Relaxed structures: P63mc AlN(10-10) on Pnma Ca2Sn(001)

5 cells of AlN(10-10) on 2 of Ca2Sn(001), with [0001] along [010]; the film is strained by +2.0% and +1.4% in the plane and −0.9% along its normal. The learned potential PET-MAD placed the film on the substrate, for up to three pairs of terminations. DFT then relaxed up to 6 Å on each side of the interface, with the rest of the substrate held and the rest of the film rigid, and the same atoms of each slab alone.

The interface (70 Al, 40 Ca, 70 N and 20 Sn atoms), relaxed in r2SCAN+rVV10:
200
Lattice="5.0405 0 0 0 15.8144 0 0 0 56" pbc="T T F"
Ca 3.78 3.78 7.436
Ca 3.78 11.687 7.436
Sn 1.26 2.051 8
Sn 1.26 9.958 8
Ca 1.252 6.814 8.132
Ca 1.252 14.721 8.132
Ca 3.779 1.148 9.597
Ca 3.779 9.055 9.597
Sn 3.775 5.927 9.9
Sn 3.775 13.834 9.9
Ca 1.26 3.787 10.681
Ca 1.26 11.694 10.681
Ca 1.263 7.76 11.89
Ca 1.263 15.667 11.89
Sn 3.78 1.98 12.634
Sn 3.78 9.887 12.634
Ca 3.78 5.196 12.999
Ca 3.78 13.103 12.999
Ca 1.26 2.712 14.352
Ca 1.26 10.619 14.352
Sn 1.26 5.927 14.717
Sn 1.26 13.834 14.717
Ca 3.78 0.179 15.427
Ca 3.78 8.086 15.427
Ca 3.78 4.132 16.69
Ca 3.78 12.04 16.69
Sn 1.26 1.973 17.4
Sn 1.26 9.881 17.4
Ca 1.26 6.665 17.765
Ca 1.26 14.573 17.765
Ca 3.78 1.242 19.118
Ca 3.78 9.149 19.118
Sn 3.78 5.934 19.483
Sn 3.78 13.841 19.483
Ca 1.26 3.775 20.192
Ca 1.26 11.682 20.192
Ca 1.26 7.728 21.456
Ca 1.26 15.636 21.456
Sn 3.78 1.98 22.166
Sn 3.78 9.887 22.166
Ca 3.78 5.196 22.531
Ca 3.78 13.103 22.531
Ca 1.26 2.712 23.884
Ca 1.26 10.619 23.884
Sn 1.26 5.927 24.249
Sn 1.26 13.834 24.249
Ca 3.79 0.232 25.007
Ca 3.788 8.149 25.025
Ca 3.78 3.868 26.398
Ca 3.798 11.73 26.471
Sn 1.256 1.896 27.049
Sn 1.277 9.771 26.977
Ca 1.279 6.538 27.121
Ca 1.286 14.501 27.07
Sn 3.819 13.859 29.002
Sn 3.788 6.026 29.247
Ca 1.238 3.986 29.626
Ca 1.296 11.979 29.67
Ca 1.155 8.227 29.772
Ca 1.267 15.796 29.889
Al 3.464 4.535 31.819
N 1.585 10.806 31.801
Al 3.448 13.935 31.752
N 1.593 1.257 31.863
N 1.603 4.43 31.893
Al 3.455 7.538 31.855
N 1.606 7.65 31.939
N 1.577 13.963 31.866
Al 3.417 10.812 31.992
Al 3.402 1.285 32.091
N 4.115 9.202 32.634
Al 0.997 2.873 32.693
N 4.115 2.889 32.655
Al 0.994 6.031 32.678
Al 1 9.224 32.712
Al 0.984 12.405 32.705
N 4.109 12.38 32.706
N 4.114 15.51 32.706
N 4.124 6.034 32.759
Al 0.986 15.482 32.765
N 1.581 2.865 34.512
Al 3.492 2.9 34.506
N 1.582 6.036 34.521
Al 3.488 6.038 34.52
N 1.582 9.22 34.517
Al 3.493 9.19 34.495
N 1.581 12.363 34.515
Al 3.491 12.373 34.511
N 1.585 15.523 34.547
Al 3.493 15.507 34.526
Al 0.978 1.3 35.386
N 4.098 1.296 35.354
Al 0.983 4.461 35.372
N 4.105 4.453 35.375
Al 0.983 7.616 35.37
N 4.104 7.629 35.368
Al 0.977 10.786 35.383
N 4.099 10.781 35.356
Al 0.981 13.936 35.389
N 4.107 13.941 35.375
N 1.581 1.294 37.173
Al 3.496 1.294 37.166
N 1.581 4.457 37.173
Al 3.496 4.457 37.166
N 1.581 7.62 37.173
Al 3.496 7.62 37.166
N 1.581 10.783 37.173
Al 3.496 10.783 37.166
N 1.581 13.945 37.173
Al 3.496 13.946 37.166
Al 0.976 2.876 38.043
N 4.1 2.876 38.035
Al 0.976 6.038 38.043
N 4.1 6.039 38.035
Al 0.976 9.201 38.043
N 4.1 9.202 38.035
Al 0.976 12.364 38.043
N 4.1 12.365 38.035
Al 0.976 15.527 38.043
N 4.1 15.528 38.035
N 1.581 2.875 39.835
Al 3.496 2.876 39.828
N 1.581 6.038 39.835
Al 3.496 6.038 39.828
N 1.581 9.201 39.835
Al 3.496 9.201 39.828
N 1.581 12.364 39.835
Al 3.496 12.364 39.828
N 1.581 15.527 39.835
Al 3.496 15.527 39.828
Al 0.976 1.294 40.705
N 4.1 1.295 40.697
Al 0.976 4.457 40.705
N 4.1 4.457 40.697
Al 0.976 7.62 40.705
N 4.1 7.62 40.697
Al 0.976 10.783 40.705
N 4.1 10.783 40.697
Al 0.976 13.946 40.705
N 4.1 13.946 40.697
N 1.581 1.294 42.498
Al 3.496 1.294 42.49
N 1.581 4.457 42.498
Al 3.496 4.457 42.49
N 1.581 7.62 42.498
Al 3.496 7.62 42.49
N 1.581 10.783 42.498
Al 3.496 10.783 42.49
N 1.581 13.945 42.498
Al 3.496 13.946 42.49
Al 0.976 2.876 43.367
N 4.1 2.876 43.359
Al 0.976 6.038 43.367
N 4.1 6.039 43.359
Al 0.976 9.201 43.367
N 4.1 9.202 43.359
Al 0.976 12.364 43.367
N 4.1 12.365 43.359
Al 0.976 15.527 43.367
N 4.1 15.528 43.359
N 1.59 2.876 45.165
Al 3.513 2.875 45.16
N 1.59 6.039 45.165
Al 3.513 6.038 45.16
N 1.59 9.202 45.165
Al 3.513 9.201 45.16
N 1.59 12.365 45.165
Al 3.513 12.364 45.16
N 1.59 15.528 45.165
Al 3.513 15.527 45.16
Al 0.964 1.295 45.985
N 4.104 1.294 46.008
Al 0.964 4.458 45.985
N 4.104 4.457 46.008
Al 0.964 7.621 45.985
N 4.104 7.62 46.008
Al 0.964 10.784 45.985
N 4.104 10.782 46.008
Al 0.964 13.947 45.985
N 4.104 13.945 46.008
N 1.615 1.293 47.842
N 1.615 4.456 47.842
N 1.615 7.619 47.842
N 1.615 10.782 47.842
N 1.615 13.945 47.842
Al 3.534 1.293 47.884
Al 3.534 4.456 47.884
Al 3.534 7.619 47.884
Al 3.534 10.782 47.884
Al 3.534 13.945 47.884
Al 0.857 2.875 48.428
Al 0.857 6.038 48.428
Al 0.857 9.201 48.428
Al 0.857 12.364 48.428
Al 0.857 15.526 48.428
N 4.139 2.874 48.602
N 4.139 6.037 48.602
N 4.139 9.2 48.602
N 4.139 12.363 48.602
N 4.139 15.526 48.602

The strained slab of P63mc AlN(10-10) alone (70 Al and 70 N atoms), relaxed in r2SCAN+rVV10:
140
Lattice="5.0405 0 0 0 15.8144 0 0 0 30.24" pbc="T T F"
N 1.644 1.275 6.779
N 1.644 4.438 6.779
N 1.644 7.601 6.779
N 1.644 10.764 6.779
N 1.644 13.926 6.779
Al 3.402 1.275 6.956
Al 3.402 4.438 6.956
Al 3.402 7.601 6.956
Al 3.402 10.764 6.956
Al 3.402 13.926 6.956
Al 1.04 2.856 7.495
Al 1.04 6.019 7.495
Al 1.04 9.182 7.495
Al 1.04 12.345 7.496
Al 1.04 15.508 7.495
N 4.159 2.856 7.55
N 4.159 6.019 7.55
N 4.159 9.182 7.55
N 4.159 12.345 7.55
N 4.159 15.508 7.55
N 1.609 2.856 9.375
Al 3.511 2.856 9.394
N 1.609 6.019 9.375
Al 3.511 6.019 9.394
N 1.61 9.182 9.375
Al 3.511 9.182 9.394
N 1.61 12.345 9.375
Al 3.511 12.345 9.394
N 1.609 15.508 9.375
Al 3.511 15.508 9.394
Al 1.017 1.275 10.22
N 4.133 1.275 10.221
Al 1.016 4.438 10.22
N 4.133 4.438 10.221
Al 1.016 7.601 10.22
N 4.133 7.601 10.221
Al 1.016 10.763 10.22
N 4.133 10.764 10.221
Al 1.016 13.926 10.22
N 4.133 13.927 10.221
N 1.606 1.275 12.028
Al 3.521 1.275 12.02
N 1.606 4.438 12.028
Al 3.521 4.438 12.02
N 1.606 7.601 12.028
Al 3.521 7.601 12.02
N 1.606 10.763 12.028
Al 3.521 10.764 12.02
N 1.606 13.926 12.028
Al 3.521 13.927 12.02
Al 1 2.856 12.897
N 4.125 2.857 12.889
Al 1 6.019 12.897
N 4.125 6.02 12.889
Al 1 9.182 12.897
N 4.125 9.182 12.889
Al 1 12.345 12.897
N 4.125 12.345 12.889
Al 1 15.508 12.897
N 4.125 15.508 12.889
N 1.606 2.856 14.69
Al 3.521 2.856 14.682
N 1.606 6.019 14.69
Al 3.521 6.019 14.682
N 1.606 9.182 14.69
Al 3.521 9.182 14.682
N 1.606 12.345 14.69
Al 3.521 12.345 14.682
N 1.606 15.508 14.69
Al 3.521 15.508 14.682
Al 1 1.275 15.559
N 4.125 1.275 15.551
Al 1 4.438 15.559
N 4.125 4.438 15.551
Al 1 7.601 15.559
N 4.125 7.601 15.551
Al 1 10.764 15.559
N 4.125 10.764 15.551
Al 1 13.926 15.559
N 4.125 13.927 15.551
Al 3.521 1.275 17.344
Al 3.521 4.438 17.344
Al 3.521 7.601 17.344
Al 3.521 10.764 17.344
Al 3.521 13.927 17.344
N 1.606 1.275 17.352
N 1.606 4.438 17.352
N 1.606 7.601 17.352
N 1.606 10.763 17.352
N 1.606 13.926 17.352
Al 1 2.856 18.221
N 4.125 2.857 18.213
Al 1 6.019 18.221
N 4.125 6.02 18.213
Al 1 9.182 18.221
N 4.125 9.182 18.213
Al 1 12.345 18.221
N 4.125 12.345 18.213
Al 1 15.508 18.221
N 4.125 15.508 18.213
N 1.615 2.857 20.019
Al 3.538 2.856 20.014
N 1.615 6.02 20.019
Al 3.538 6.019 20.014
N 1.615 9.183 20.019
Al 3.538 9.182 20.014
N 1.615 12.346 20.019
Al 3.538 12.345 20.014
N 1.615 15.509 20.019
Al 3.538 15.508 20.014
Al 0.989 1.276 20.84
Al 0.989 4.439 20.84
Al 0.989 7.602 20.84
Al 0.989 10.764 20.84
Al 0.989 13.927 20.84
N 4.129 1.275 20.863
N 4.129 4.437 20.863
N 4.129 7.6 20.863
N 4.129 10.763 20.863
N 4.129 13.926 20.863
N 1.64 1.274 22.696
Al 3.558 1.274 22.738
N 1.64 4.437 22.696
Al 3.558 4.437 22.738
N 1.64 7.6 22.696
Al 3.558 7.6 22.738
N 1.64 10.762 22.696
Al 3.558 10.763 22.738
N 1.64 13.925 22.696
Al 3.558 13.926 22.738
Al 0.882 2.856 23.282
Al 0.882 6.019 23.282
Al 0.882 9.181 23.282
Al 0.882 12.344 23.282
Al 0.882 15.507 23.282
N 4.164 2.855 23.456
N 4.164 6.018 23.456
N 4.164 9.181 23.456
N 4.164 12.344 23.456
N 4.164 15.507 23.456
